Relaxed structures from a DFT study of C at the Σ11 (332)[1-10] symmetric tilt grain boundary in bcc Mo

They can include metastable forms and reference structures, such as a clean host or a free molecule. Learned potentials proposed many of the starting structures, and made any amorphous part.

A periodic cell (CMo152), relaxed in r2SCAN with the first 24 atoms held:
153
Lattice="8.9117 5.225 0 -8.9117 5.225 0 0 0 25.9668" pbc="T T T"
Mo 0 1.098 0.653
Mo -4.456 6.323 0.653
Mo 0 6.323 0.653
Mo 4.456 6.323 0.653
Mo -6.684 4.911 0.96
Mo -2.228 4.911 0.96
Mo 2.228 4.911 0.96
Mo 6.684 4.911 0.96
Mo -4.456 3.46 1.868
Mo 0 3.46 1.868
Mo 4.456 3.46 1.868
Mo 0 8.685 1.868
Mo 0 0.848 24.099
Mo -4.456 6.073 24.099
Mo 0 6.073 24.099
Mo 4.456 6.073 24.099
Mo -2.228 2.299 25.007
Mo 2.228 2.299 25.007
Mo -2.228 7.524 25.007
Mo 2.228 7.524 25.007
Mo -4.456 3.711 25.314
Mo 0 3.711 25.314
Mo 4.456 3.711 25.314
Mo 0 8.936 25.314
Mo -2.231 2.032 2.449
Mo -2.23 7.256 2.45
Mo 2.226 2.031 2.451
Mo 2.226 7.257 2.45
Mo -0.004 0.589 3.144
Mo -4.459 5.813 3.144
Mo -0.002 5.814 3.144
Mo 4.453 5.813 3.145
Mo -6.687 4.405 3.779
Mo -2.231 4.406 3.78
Mo 2.224 4.406 3.78
Mo 6.681 4.406 3.779
Mo -4.461 2.975 4.487
Mo -0.006 2.975 4.486
Mo 4.453 2.974 4.488
Mo -0.005 8.2 4.487
Mo -2.232 1.552 5.133
Mo 2.224 1.552 5.132
Mo -2.23 6.777 5.131
Mo 2.225 6.778 5.134
Mo -0.006 0.123 5.811
Mo -4.463 5.349 5.812
Mo -0.004 5.349 5.812
Mo 4.45 5.349 5.812
Mo -6.689 3.923 6.482
Mo -2.233 3.923 6.481
Mo 2.223 3.922 6.481
Mo 6.679 3.923 6.482
Mo -4.458 7.723 7.149
Mo -0.007 2.497 7.151
Mo -0.005 7.722 7.153
Mo 4.45 7.723 7.153
Mo -6.693 6.293 7.833
Mo -2.232 6.294 7.828
Mo 2.22 6.298 7.834
Mo 6.674 6.293 7.828
Mo -4.46 4.871 8.476
Mo -0.007 4.872 8.478
Mo 4.45 4.876 8.477
Mo -0.005 10.097 8.479
Mo -2.24 3.438 9.18
Mo 2.214 3.446 9.173
Mo -2.23 8.663 9.185
Mo 2.221 8.662 9.185
Mo -0.019 2.033 9.81
Mo -4.462 7.256 9.806
Mo -0.002 7.26 9.828
Mo 4.445 7.255 9.825
Mo -6.681 5.811 10.504
Mo -2.233 5.813 10.508
Mo 2.215 5.809 10.525
Mo 6.679 5.815 10.513
Mo -4.463 4.373 11.099
Mo -0.037 4.398 11.105
Mo 4.466 4.39 11.1
Mo 0 9.618 11.101
Mo 2.18 2.951 11.92
Mo -2.25 2.932 12.013
Mo -2.229 8.173 11.997
Mo 2.22 8.168 12.041
Mo -0.035 1.528 12.322
Mo -4.406 6.708 12.316
Mo 4.448 6.743 12.326
Mo -0.014 6.762 12.329
Mo -4.461 4.132 13.638
Mo 0.017 4.134 13.637
Mo 4.384 4.106 13.636
Mo -0.008 9.362 13.623
C 3.114 2.358 13.666
Mo -2.202 5.513 13.929
Mo 6.675 5.531 13.945
Mo -6.684 5.635 13.961
Mo 2.204 5.629 13.969
Mo 4.455 6.975 14.84
Mo -0.046 1.758 14.86
Mo 0.001 6.998 14.854
Mo -4.295 6.909 14.966
Mo -2.226 3.19 15.437
Mo 2.237 3.163 15.406
Mo -2.212 8.426 15.439
Mo 2.228 8.414 15.441
Mo 0.004 4.639 16.14
Mo 4.469 4.632 16.144
Mo 0.013 9.863 16.134
Mo -4.443 4.6 16.157
Mo -6.672 6.037 16.783
Mo -2.189 6.031 16.815
Mo 2.232 6.036 16.777
Mo 6.683 6.044 16.78
Mo 0.011 2.252 17.478
Mo -4.447 7.481 17.511
Mo 0.01 7.479 17.483
Mo 4.46 7.468 17.48
Mo -2.218 3.67 18.142
Mo 2.231 3.672 18.14
Mo -2.217 8.901 18.134
Mo 2.232 8.894 18.136
Mo -4.448 5.096 18.815
Mo 0.015 5.097 18.815
Mo 4.461 5.105 18.814
Mo 0.01 10.327 18.808
Mo -2.221 1.302 19.48
Mo -6.681 6.527 19.487
Mo -2.216 6.527 19.491
Mo 2.233 6.529 19.481
Mo -4.451 2.728 20.155
Mo 0.004 2.727 20.156
Mo 4.464 2.729 20.16
Mo 0.005 7.954 20.155
Mo -6.68 4.158 20.831
Mo -2.221 4.157 20.832
Mo 2.233 4.157 20.832
Mo 6.691 4.16 20.831
Mo 0.001 0.356 21.48
Mo -4.454 5.581 21.481
Mo 0.005 5.58 21.48
Mo 4.458 5.582 21.479
Mo -2.225 1.787 22.187
Mo 2.231 1.788 22.187
Mo -2.223 7.012 22.19
Mo 2.231 7.012 22.187
Mo -4.454 3.197 22.821
Mo 0.002 3.197 22.821
Mo 4.458 3.198 22.819
Mo 0.001 8.422 22.821
Mo -6.684 4.642 23.517
Mo -2.227 4.642 23.517
Mo 2.229 4.643 23.52
Mo 6.684 4.643 23.518

A periodic cell (CMo152), relaxed in r2SCAN with the first 24 atoms held:
153
Lattice="8.9117 5.225 0 -8.9117 5.225 0 0 0 25.9668" pbc="T T T"
Mo 0 1.098 0.653
Mo -4.456 6.323 0.653
Mo 0 6.323 0.653
Mo 4.456 6.323 0.653
Mo -6.684 4.911 0.96
Mo -2.228 4.911 0.96
Mo 2.228 4.911 0.96
Mo 6.684 4.911 0.96
Mo -4.456 3.46 1.868
Mo 0 3.46 1.868
Mo 4.456 3.46 1.868
Mo 0 8.685 1.868
Mo 0 0.848 24.099
Mo -4.456 6.073 24.099
Mo 0 6.073 24.099
Mo 4.456 6.073 24.099
Mo -2.228 2.299 25.007
Mo 2.228 2.299 25.007
Mo -2.228 7.524 25.007
Mo 2.228 7.524 25.007
Mo -4.456 3.711 25.314
Mo 0 3.711 25.314
Mo 4.456 3.711 25.314
Mo 0 8.936 25.314
Mo -2.227 2.011 2.444
Mo 2.229 2.012 2.449
Mo -2.226 7.235 2.44
Mo 2.227 7.237 2.448
Mo 0.001 0.567 3.148
Mo -4.452 5.791 3.147
Mo 0.007 5.79 3.149
Mo 4.459 5.792 3.15
Mo -6.681 4.373 3.781
Mo -2.222 4.371 3.781
Mo 2.234 4.373 3.779
Mo 6.689 4.374 3.782
Mo -4.451 2.934 4.485
Mo 0.003 2.934 4.485
Mo 4.462 2.935 4.481
Mo 0.002 8.161 4.486
Mo -2.221 1.502 5.142
Mo 2.231 1.505 5.135
Mo -2.214 6.727 5.131
Mo 2.236 6.73 5.141
Mo 0.01 0.071 5.815
Mo -4.451 5.288 5.808
Mo 0.019 5.289 5.809
Mo 4.457 5.296 5.81
Mo -2.218 3.858 6.479
Mo 2.23 3.858 6.485
Mo -2.214 9.089 6.486
Mo 2.231 9.083 6.484
Mo -4.441 7.659 7.119
Mo 0.011 2.431 7.159
Mo 4.462 7.643 7.155
Mo 0.012 7.659 7.154
Mo -6.675 6.209 7.842
Mo -2.179 6.202 7.799
Mo 6.681 6.217 7.838
Mo 2.234 6.209 7.852
Mo -4.445 4.756 8.462
Mo 0.004 4.8 8.49
Mo 4.469 4.789 8.481
Mo 0.013 10.024 8.491
Mo 2.234 3.324 9.24
Mo -2.235 3.353 9.195
Mo -2.199 8.593 9.191
Mo 2.233 8.566 9.185
Mo -4.271 7.066 9.662
Mo -0.061 1.93 9.797
Mo 4.465 7.137 9.833
Mo -0.006 7.168 9.82
Mo -2.199 5.664 10.619
Mo 2.215 5.745 10.582
Mo 6.672 5.679 10.612
Mo -6.689 5.807 10.572
C 3.124 2.469 10.957
Mo 4.408 4.214 11.02
Mo -4.464 4.252 11.029
Mo 0.003 4.259 11.026
Mo 0.002 9.485 11.055
Mo 2.226 8.143 12.073
Mo -0.018 1.481 12.306
Mo -4.439 6.684 12.285
Mo 0.011 6.712 12.328
Mo 4.415 6.703 12.332
Mo -2.256 2.842 12.549
Mo -2.214 8.084 12.581
Mo 2.165 2.9 12.728
Mo -4.445 4.26 13.577
Mo -0.044 4.267 13.579
Mo 4.462 4.265 13.58
Mo -0.022 9.486 13.595
Mo -6.684 5.654 14.068
Mo -2.237 5.7 14.085
Mo 2.209 5.697 14.073
Mo 6.672 5.698 14.083
Mo -0.02 1.895 14.83
Mo -4.469 7.122 14.819
Mo -0.007 7.128 14.824
Mo 4.444 7.127 14.826
Mo 2.22 8.522 15.434
Mo -2.239 3.297 15.461
Mo 2.212 3.296 15.474
Mo -2.242 8.52 15.459
Mo -4.464 4.732 16.145
Mo 4.447 4.735 16.15
Mo -0.008 9.956 16.149
Mo -0.011 4.731 16.152
Mo -6.692 6.133 16.789
Mo -2.237 6.141 16.794
Mo 2.217 6.141 16.796
Mo 6.672 6.138 16.797
Mo -0.007 2.338 17.486
Mo -4.463 7.563 17.486
Mo -0.007 7.562 17.482
Mo 4.448 7.564 17.481
Mo -2.235 3.752 18.145
Mo 2.223 3.755 18.143
Mo -2.238 8.977 18.144
Mo 2.221 8.979 18.141
Mo -4.463 5.174 18.816
Mo -0.007 5.175 18.821
Mo 4.45 5.175 18.82
Mo -0.006 10.397 18.817
Mo -2.235 1.371 19.491
Mo 2.22 1.367 19.492
Mo -2.233 6.594 19.492
Mo 2.221 6.596 19.488
Mo -4.465 2.785 20.156
Mo -0.006 2.783 20.156
Mo 4.451 2.783 20.156
Mo -0.004 8.011 20.156
Mo -6.689 4.208 20.836
Mo -2.233 4.209 20.837
Mo 2.223 4.207 20.834
Mo 6.678 4.208 20.836
Mo -0.006 0.395 21.483
Mo -4.461 5.62 21.482
Mo -0.005 5.621 21.483
Mo 4.45 5.62 21.483
Mo -2.231 1.821 22.188
Mo 2.225 1.822 22.188
Mo -2.23 7.047 22.188
Mo 2.225 7.045 22.188
Mo -4.46 3.221 22.823
Mo -0.003 3.22 22.823
Mo 4.451 3.22 22.825
Mo -0.004 8.445 22.823
Mo -6.686 4.661 23.517
Mo -2.23 4.661 23.517
Mo 2.225 4.662 23.519
Mo 6.681 4.661 23.518

A periodic cell (CMo152), relaxed in r2SCAN with the first 24 atoms held:
153
Lattice="8.9117 5.225 0 -8.9117 5.225 0 0 0 25.9668" pbc="T T T"
Mo 0 1.098 0.653
Mo -4.456 6.323 0.653
Mo 0 6.323 0.653
Mo 4.456 6.323 0.653
Mo -6.684 4.911 0.96
Mo -2.228 4.911 0.96
Mo 2.228 4.911 0.96
Mo 6.684 4.911 0.96
Mo -4.456 3.46 1.868
Mo 0 3.46 1.868
Mo 4.456 3.46 1.868
Mo 0 8.685 1.868
Mo 0 0.848 24.099
Mo -4.456 6.073 24.099
Mo 0 6.073 24.099
Mo 4.456 6.073 24.099
Mo -2.228 2.299 25.007
Mo 2.228 2.299 25.007
Mo -2.228 7.524 25.007
Mo 2.228 7.524 25.007
Mo -4.456 3.711 25.314
Mo 0 3.711 25.314
Mo 4.456 3.711 25.314
Mo 0 8.936 25.314
Mo -2.229 2.031 2.447
Mo 2.227 2.031 2.45
Mo -2.229 7.256 2.447
Mo 2.227 7.256 2.45
Mo 0 0.588 3.143
Mo -4.455 5.813 3.142
Mo -0.001 5.813 3.143
Mo 4.457 5.813 3.143
Mo -6.684 4.406 3.777
Mo -2.228 4.406 3.776
Mo 2.228 4.405 3.777
Mo 6.684 4.405 3.777
Mo -4.456 2.975 4.484
Mo -0.001 2.973 4.484
Mo 4.457 2.973 4.484
Mo 0 8.199 4.484
Mo -2.227 1.552 5.13
Mo 2.23 1.551 5.129
Mo -2.225 6.777 5.13
Mo 2.23 6.778 5.128
Mo 0 0.122 5.809
Mo -4.454 5.347 5.809
Mo 0.002 5.349 5.808
Mo 4.455 5.349 5.808
Mo -6.682 3.922 6.48
Mo -2.227 3.922 6.477
Mo 2.23 3.923 6.474
Mo 6.687 3.922 6.476
Mo 0.001 2.498 7.146
Mo -4.449 7.723 7.145
Mo 0.004 7.723 7.151
Mo 4.458 7.722 7.151
Mo -6.682 6.294 7.823
Mo -2.224 6.293 7.823
Mo 2.23 6.297 7.83
Mo 6.684 6.294 7.824
Mo -4.445 4.873 8.475
Mo -0.002 4.875 8.472
Mo 4.467 4.874 8.472
Mo -0.001 10.098 8.474
Mo -2.228 3.436 9.18
Mo 2.232 3.445 9.161
Mo -2.218 8.662 9.18
Mo 2.233 8.673 9.181
Mo -0.005 2.029 9.807
Mo -4.443 7.253 9.806
Mo -0.001 7.263 9.819
Mo 4.465 7.263 9.819
Mo -6.678 5.805 10.488
Mo -2.224 5.817 10.521
Mo 2.234 5.821 10.484
Mo 6.692 5.816 10.519
Mo -4.438 4.395 11.11
Mo -0.032 4.4 11.089
Mo 4.498 4.4 11.089
Mo -0.006 9.621 11.11
Mo 2.231 2.946 11.868
Mo 2.232 8.194 11.934
Mo -2.217 2.941 12.01
Mo -2.233 8.165 12.009
Mo 0.002 1.524 12.328
Mo -4.45 6.752 12.327
Mo 0.01 6.751 12.338
Mo 4.455 6.752 12.337
C 2.229 4.004 13.621
Mo -4.467 4.108 13.628
Mo 0.15 4.087 13.638
Mo 4.307 4.089 13.637
Mo 0.009 9.331 13.628
Mo -2.22 5.491 13.908
Mo 6.681 5.495 13.91
Mo 2.228 6 13.899
Mo -6.683 5.522 13.963
Mo -0.022 1.713 14.877
Mo -4.434 6.937 14.875
Mo -0.081 6.983 14.875
Mo 4.537 6.984 14.875
Mo -2.197 3.192 15.422
Mo -2.258 8.416 15.423
Mo 2.228 3.183 15.506
Mo 2.227 8.439 15.452
Mo -4.44 4.622 16.146
Mo -0.013 9.847 16.146
Mo -0.013 4.641 16.163
Mo 4.468 4.642 16.162
Mo -6.683 6.029 16.797
Mo -2.24 6.036 16.794
Mo 6.693 6.034 16.793
Mo 2.227 6.052 16.798
Mo -0.001 2.245 17.497
Mo -4.454 7.47 17.496
Mo -0.006 7.481 17.486
Mo 4.464 7.481 17.485
Mo -2.224 3.669 18.137
Mo -2.232 8.895 18.137
Mo 2.228 8.901 18.144
Mo 2.227 3.679 18.164
Mo -4.457 5.098 18.816
Mo -0.001 5.102 18.821
Mo 4.458 5.102 18.821
Mo 0.001 10.323 18.814
Mo -6.684 6.527 19.49
Mo -2.228 6.525 19.488
Mo 2.228 6.533 19.485
Mo 6.682 6.525 19.488
Mo -4.454 2.728 20.158
Mo -0.004 2.727 20.162
Mo 4.46 2.727 20.161
Mo -0.003 7.954 20.158
Mo -6.685 4.159 20.835
Mo -2.228 4.158 20.834
Mo 2.228 4.158 20.839
Mo 6.684 4.158 20.834
Mo -0.002 0.356 21.484
Mo -4.457 5.58 21.484
Mo 0 5.582 21.483
Mo 4.452 5.581 21.482
Mo -2.228 1.787 22.191
Mo 2.229 1.788 22.188
Mo -2.227 7.012 22.192
Mo 2.229 7.015 22.188
Mo -4.456 3.197 22.822
Mo -0.003 3.198 22.823
Mo 4.456 3.197 22.823
Mo -0.002 8.422 22.823
Mo -6.685 4.642 23.522
Mo -2.228 4.642 23.52
Mo 2.227 4.644 23.52
Mo 6.684 4.643 23.52

A periodic cell (CMo152), relaxed in r2SCAN with the first 24 atoms held:
153
Lattice="8.9117 5.225 0 -8.9117 5.225 0 0 0 25.9668" pbc="T T T"
Mo 0 1.098 0.653
Mo -4.456 6.323 0.653
Mo 0 6.323 0.653
Mo 4.456 6.323 0.653
Mo -6.684 4.911 0.96
Mo -2.228 4.911 0.96
Mo 2.228 4.911 0.96
Mo 6.684 4.911 0.96
Mo -4.456 3.46 1.868
Mo 0 3.46 1.868
Mo 4.456 3.46 1.868
Mo 0 8.685 1.868
Mo 0 0.848 24.099
Mo -4.456 6.073 24.099
Mo 0 6.073 24.099
Mo 4.456 6.073 24.099
Mo -2.228 2.299 25.007
Mo 2.228 2.299 25.007
Mo -2.228 7.524 25.007
Mo 2.228 7.524 25.007
Mo -4.456 3.711 25.314
Mo 0 3.711 25.314
Mo 4.456 3.711 25.314
Mo 0 8.936 25.314
Mo -2.229 2.005 2.439
Mo 2.227 2.006 2.444
Mo -2.229 7.228 2.439
Mo 2.227 7.235 2.444
Mo -0.001 0.56 3.149
Mo -4.455 5.785 3.148
Mo 0 5.787 3.149
Mo 4.454 5.787 3.15
Mo -6.684 4.365 3.78
Mo -2.228 4.365 3.781
Mo 2.228 4.368 3.778
Mo 6.685 4.365 3.78
Mo -4.454 2.926 4.484
Mo -0.005 2.925 4.48
Mo 4.458 2.925 4.48
Mo -0.005 8.151 4.482
Mo -2.228 1.491 5.137
Mo 2.23 1.491 5.137
Mo -2.227 6.716 5.138
Mo 2.229 6.725 5.139
Mo 0.001 0.054 5.811
Mo -4.457 5.279 5.81
Mo -0.001 5.283 5.805
Mo 4.457 5.282 5.805
Mo -2.223 3.846 6.485
Mo 2.227 3.854 6.458
Mo -2.233 9.071 6.485
Mo 2.226 9.074 6.479
Mo 0.001 2.408 7.14
Mo -4.454 7.633 7.14
Mo -0.005 7.644 7.151
Mo 4.465 7.643 7.151
Mo -6.683 6.184 7.831
Mo -2.237 6.192 7.83
Mo 2.228 6.209 7.829
Mo 6.692 6.191 7.83
Mo -4.443 4.765 8.48
Mo -0.007 4.787 8.468
Mo 4.465 4.787 8.468
Mo -0.011 9.991 8.482
Mo 2.229 3.324 9.119
Mo -2.193 3.336 9.204
Mo -2.259 8.558 9.204
Mo 2.23 8.585 9.184
Mo -0.03 1.844 9.775
Mo -4.426 7.069 9.775
Mo -0.078 7.127 9.781
Mo 4.537 7.129 9.78
Mo -6.683 5.63 10.626
Mo 2.23 6.043 10.645
Mo -2.222 5.62 10.655
Mo 6.68 5.62 10.656
C 2.229 4.053 11.041
Mo -4.45 4.199 11.015
Mo 0.144 4.165 11.012
Mo 4.313 4.165 11.009
Mo -0.004 9.422 11.015
Mo 0.012 1.478 12.306
Mo -4.462 6.704 12.305
Mo 0.019 6.706 12.296
Mo 4.441 6.709 12.296
Mo -2.227 2.857 12.562
Mo -2.218 8.082 12.559
Mo 2.232 2.882 12.734
Mo 2.233 8.121 12.677
Mo -4.445 4.294 13.554
Mo -0.036 4.296 13.572
Mo 4.502 4.297 13.568
Mo 0.003 9.518 13.554
Mo -6.678 5.703 14.136
Mo -2.228 5.715 14.095
Mo 2.234 5.721 14.133
Mo 6.694 5.713 14.095
Mo -0.003 1.917 14.825
Mo -4.442 7.142 14.824
Mo -0.003 7.151 14.813
Mo 4.469 7.15 14.812
Mo -2.229 3.315 15.454
Mo 2.234 3.325 15.471
Mo -2.217 8.541 15.453
Mo 2.234 8.551 15.459
Mo -4.445 4.746 16.155
Mo -0.002 4.749 16.156
Mo 4.468 4.748 16.154
Mo -0.001 9.97 16.156
Mo -6.68 6.155 16.803
Mo -2.223 6.155 16.802
Mo 2.232 6.157 16.795
Mo 6.686 6.155 16.802
Mo 0.002 2.353 17.487
Mo -4.449 7.578 17.487
Mo 0.004 7.577 17.483
Mo 4.46 7.577 17.483
Mo -2.226 3.765 18.148
Mo -2.224 8.989 18.148
Mo 2.231 8.99 18.147
Mo 2.231 3.766 18.151
Mo -4.453 5.185 18.821
Mo 0.004 5.188 18.821
Mo 4.458 5.188 18.821
Mo 0.002 10.411 18.821
Mo -2.227 1.38 19.495
Mo 2.229 1.38 19.497
Mo -2.226 6.605 19.495
Mo 2.229 6.606 19.496
Mo -4.455 2.793 20.159
Mo -0.001 2.792 20.158
Mo 4.458 2.792 20.159
Mo 0.001 8.019 20.159
Mo -6.683 4.216 20.839
Mo -2.227 4.216 20.838
Mo 2.229 4.215 20.838
Mo 6.685 4.215 20.838
Mo -0.001 0.401 21.486
Mo -4.455 5.626 21.487
Mo -0.001 5.625 21.486
Mo 4.456 5.625 21.486
Mo -2.228 1.827 22.19
Mo 2.229 1.827 22.189
Mo -2.227 7.052 22.19
Mo 2.229 7.052 22.189
Mo -4.456 3.224 22.825
Mo 0 3.224 22.825
Mo 4.456 3.225 22.825
Mo 0 8.449 22.825
Mo -6.684 4.664 23.519
Mo -2.228 4.663 23.52
Mo 2.227 4.664 23.519
Mo 6.683 4.664 23.52

A periodic cell (CMo152), relaxed in r2SCAN with the first 24 atoms held:
153
Lattice="8.9117 5.225 0 -8.9117 5.225 0 0 0 25.9668" pbc="T T T"
Mo 0 1.098 0.653
Mo -4.456 6.323 0.653
Mo 0 6.323 0.653
Mo 4.456 6.323 0.653
Mo -6.684 4.911 0.96
Mo -2.228 4.911 0.96
Mo 2.228 4.911 0.96
Mo 6.684 4.911 0.96
Mo -4.456 3.46 1.868
Mo 0 3.46 1.868
Mo 4.456 3.46 1.868
Mo 0 8.685 1.868
Mo 0 0.848 24.099
Mo -4.456 6.073 24.099
Mo 0 6.073 24.099
Mo 4.456 6.073 24.099
Mo -2.228 2.299 25.007
Mo 2.228 2.299 25.007
Mo -2.228 7.524 25.007
Mo 2.228 7.524 25.007
Mo -4.456 3.711 25.314
Mo 0 3.711 25.314
Mo 4.456 3.711 25.314
Mo 0 8.936 25.314
Mo -2.231 1.995 2.443
Mo 2.226 1.996 2.444
Mo -2.232 7.225 2.443
Mo 2.223 7.222 2.437
Mo -0.003 5.777 3.146
Mo -0.002 0.549 3.151
Mo -4.462 5.776 3.15
Mo 4.452 5.774 3.152
Mo -6.686 4.346 3.786
Mo -2.236 4.349 3.777
Mo 6.68 4.348 3.786
Mo 2.229 4.352 3.782
Mo -4.475 2.904 4.479
Mo -0.005 2.904 4.479
Mo 4.448 2.911 4.486
Mo -0.002 8.134 4.482
Mo -2.233 1.466 5.136
Mo 2.227 1.47 5.144
Mo -2.239 6.698 5.139
Mo 2.227 6.692 5.147
Mo -0.002 0.02 5.815
Mo -4.466 5.261 5.815
Mo -0.007 5.262 5.785
Mo 4.444 5.261 5.824
Mo -2.273 3.806 6.453
Mo 2.22 3.813 6.489
Mo -2.228 9.043 6.487
Mo 2.225 9.034 6.497
Mo -0.004 2.351 7.133
Mo -0.007 7.598 7.148
Mo -4.466 7.613 7.162
Mo 4.455 7.608 7.154
Mo -6.689 6.159 7.843
Mo -2.257 6.178 7.843
Mo 6.691 6.157 7.842
Mo 2.225 6.134 7.919
Mo -0.166 4.673 8.338
Mo 4.504 4.748 8.475
Mo -4.461 4.753 8.491
Mo 0.007 9.946 8.493
Mo -2.259 3.279 9.205
Mo 2.246 3.37 9.215
Mo -2.202 8.508 9.21
Mo 2.245 8.554 9.196
C 1.35 5.253 9.653
Mo -0.004 1.832 9.758
Mo 0.054 7.021 9.776
Mo -4.455 7.067 9.783
Mo 4.463 7.082 9.768
Mo -2.237 5.606 10.691
Mo 6.71 5.616 10.658
Mo -6.681 5.656 10.669
Mo -0.004 4.158 10.943
Mo -4.47 4.191 11.014
Mo 4.515 4.162 10.99
Mo 0.03 9.405 11.005
Mo 2.31 5.506 11.46
Mo 0.014 1.536 12.286
Mo -4.422 6.75 12.304
Mo 0.031 6.782 12.319
Mo 4.498 6.777 12.3
Mo -2.2 2.934 12.62
Mo -2.198 8.142 12.626
Mo 2.248 2.923 12.655
Mo 2.267 8.248 12.661
Mo -4.409 4.366 13.542
Mo 0.028 4.363 13.508
Mo 4.488 4.357 13.534
Mo 0.018 9.591 13.537
Mo -6.66 5.772 14.107
Mo -2.19 5.77 14.113
Mo 6.706 5.769 14.107
Mo 2.262 5.771 14.171
Mo 0.027 1.981 14.801
Mo -4.433 7.204 14.808
Mo 0.022 7.207 14.817
Mo 4.487 7.204 14.82
Mo -2.198 3.373 15.455
Mo 2.25 3.368 15.453
Mo -2.205 8.598 15.458
Mo 2.254 8.603 15.462
Mo -4.431 4.795 16.149
Mo 0.02 10.02 16.148
Mo 0.02 4.793 16.153
Mo 4.481 4.793 16.157
Mo -6.665 6.202 16.801
Mo -2.206 6.204 16.799
Mo 2.246 6.202 16.812
Mo 6.706 6.203 16.797
Mo 0.021 2.394 17.479
Mo -4.439 7.618 17.482
Mo 0.017 7.622 17.489
Mo 4.475 7.62 17.489
Mo -2.213 3.803 18.146
Mo -2.211 9.029 18.148
Mo 2.245 9.034 18.145
Mo 2.244 3.802 18.15
Mo -8.899 5.222 18.82
Mo -4.441 5.221 18.819
Mo 0.01 5.218 18.817
Mo 4.474 5.219 18.819
Mo -2.216 1.411 19.493
Mo 2.239 1.413 19.495
Mo -2.217 6.636 19.494
Mo 2.24 6.636 19.495
Mo -4.446 2.819 20.156
Mo 0.009 2.819 20.157
Mo 4.465 2.819 20.157
Mo 0.01 8.044 20.156
Mo -6.675 4.239 20.837
Mo -2.22 4.238 20.837
Mo 2.236 4.24 20.836
Mo 6.692 4.238 20.838
Mo 0.005 0.42 21.485
Mo -4.45 5.646 21.485
Mo 0.006 5.646 21.488
Mo 4.462 5.645 21.487
Mo -2.223 1.843 22.189
Mo 2.232 1.842 22.189
Mo -2.223 7.068 22.188
Mo 2.232 7.068 22.19
Mo -4.453 3.235 22.826
Mo 0.004 3.235 22.824
Mo 4.46 3.235 22.824
Mo 0.004 8.46 22.826
Mo -6.682 4.672 23.517
Mo -2.227 4.672 23.518
Mo 2.229 4.672 23.519
Mo 6.686 4.672 23.518
